Relaxed surfaces of Rh4Si3As (Cmc21)

Miller indices refer to the conventional cell with roughly a = 6.5 Å, b = 12.4 Å, c = 5.5 Å. A slab's termination, or an adsorbate's site, needn't be the most stable one. Unless it was free, the lattice is the bulk crystal's, which may come from another functional.

A (110) slab (4 As, 16 Rh and 12 Si atoms), relaxed in r2SCAN:
32
Lattice="5.5019 0 0 0 7.0491 0 0 0 25.0727" pbc="T T F"
As 3.734 6.078 7.209
Si 4.532 2.558 7.605
Rh 2.745 1.106 8.163
Rh 0.06 4.626 8.175
Rh 5.454 0.513 8.361
Rh 2.85 4.045 8.362
Si 1.079 2.582 8.977
Si 1.766 6.113 9.001
Si 3.796 0.517 10.145
Si 4.487 4.096 10.148
Rh 2.768 2.546 10.838
Rh 0.006 6.131 10.967
Rh 0.016 2.031 11.083
Rh 2.774 5.623 11.178
Si 1.727 0.583 11.983
As 1.021 4.095 12.03
As 3.772 2.212 13.043
Si 4.478 5.723 13.09
Rh 0.023 0.683 13.894
Rh 2.767 4.275 13.99
Rh 2.757 0.175 14.106
Rh 0.017 3.76 14.235
Si 1.736 2.21 14.925
Si 1.045 5.789 14.928
Si 4.517 0.193 16.072
Si 3.83 3.724 16.095
Rh 0.099 2.261 16.71
Rh 2.703 5.793 16.712
Rh 2.811 1.68 16.898
Rh 5.496 5.2 16.909
Si 1.781 3.748 17.468
As 0.983 0.228 17.864

A (100) slab (8 As, 32 Rh and 24 Si atoms), relaxed in r2SCAN:
64
Lattice="5.5019 0 0 0 12.4221 0 0 0 27.6103" pbc="T T F"
Rh 5.453 5.923 7.323
Rh 2.703 6.499 7.323
Si 1.776 4.373 7.455
Si 4.527 8.049 7.455
As 1.01 1.163 8.753
Si 3.829 5.069 8.785
Si 1.078 7.353 8.785
As 3.761 11.259 8.753
Rh 0.106 3.477 8.918
Rh 2.857 8.945 8.918
Rh 2.818 2.895 9.029
Rh 0.067 9.527 9.029
Rh 0.013 5.949 10.42
Rh 2.764 6.473 10.42
Rh 2.734 0.335 10.523
Si 4.539 1.933 10.452
Si 1.724 4.258 10.516
Si 4.475 8.164 10.516
Si 1.788 10.489 10.452
Rh 5.485 12.087 10.523
Si 1.015 1.181 12.072
Rh 0.028 3.404 12.133
Rh 2.779 9.018 12.133
Si 3.766 11.241 12.072
Rh 2.761 2.829 12.152
As 3.764 5.134 12.205
As 1.013 7.288 12.205
Rh 0.01 9.593 12.152
Rh 2.766 0.303 13.621
Rh 0.015 12.119 13.621
Si 4.479 1.99 13.766
Si 1.728 4.221 13.844
Si 4.479 8.201 13.844
Si 1.728 10.432 13.766
Rh 0.015 5.908 13.989
Rh 2.766 6.514 13.989
As 1.013 1.077 15.406
As 3.764 11.345 15.406
Rh 2.779 2.807 15.477
Rh 0.01 3.382 15.458
Si 3.766 5.03 15.539
Si 1.015 7.392 15.539
Rh 2.761 9.04 15.458
Rh 0.028 9.615 15.477
Si 4.475 1.953 17.094
Rh 5.485 5.876 17.087
Rh 2.734 6.546 17.087
Si 1.724 10.469 17.094
Rh 2.764 0.262 17.19
Si 1.788 4.278 17.158
Si 4.539 8.144 17.158
Rh 0.013 12.16 17.19
Rh 0.067 3.316 18.581
Rh 2.818 9.106 18.581
Rh 2.857 2.734 18.693
Rh 0.106 9.688 18.693
Si 1.078 1.142 18.825
Si 3.829 11.28 18.825
As 3.761 5.048 18.857
As 1.01 7.374 18.857
Si 4.527 1.838 20.156
Si 1.776 10.584 20.156
Rh 2.703 0.288 20.287
Rh 5.453 12.134 20.287
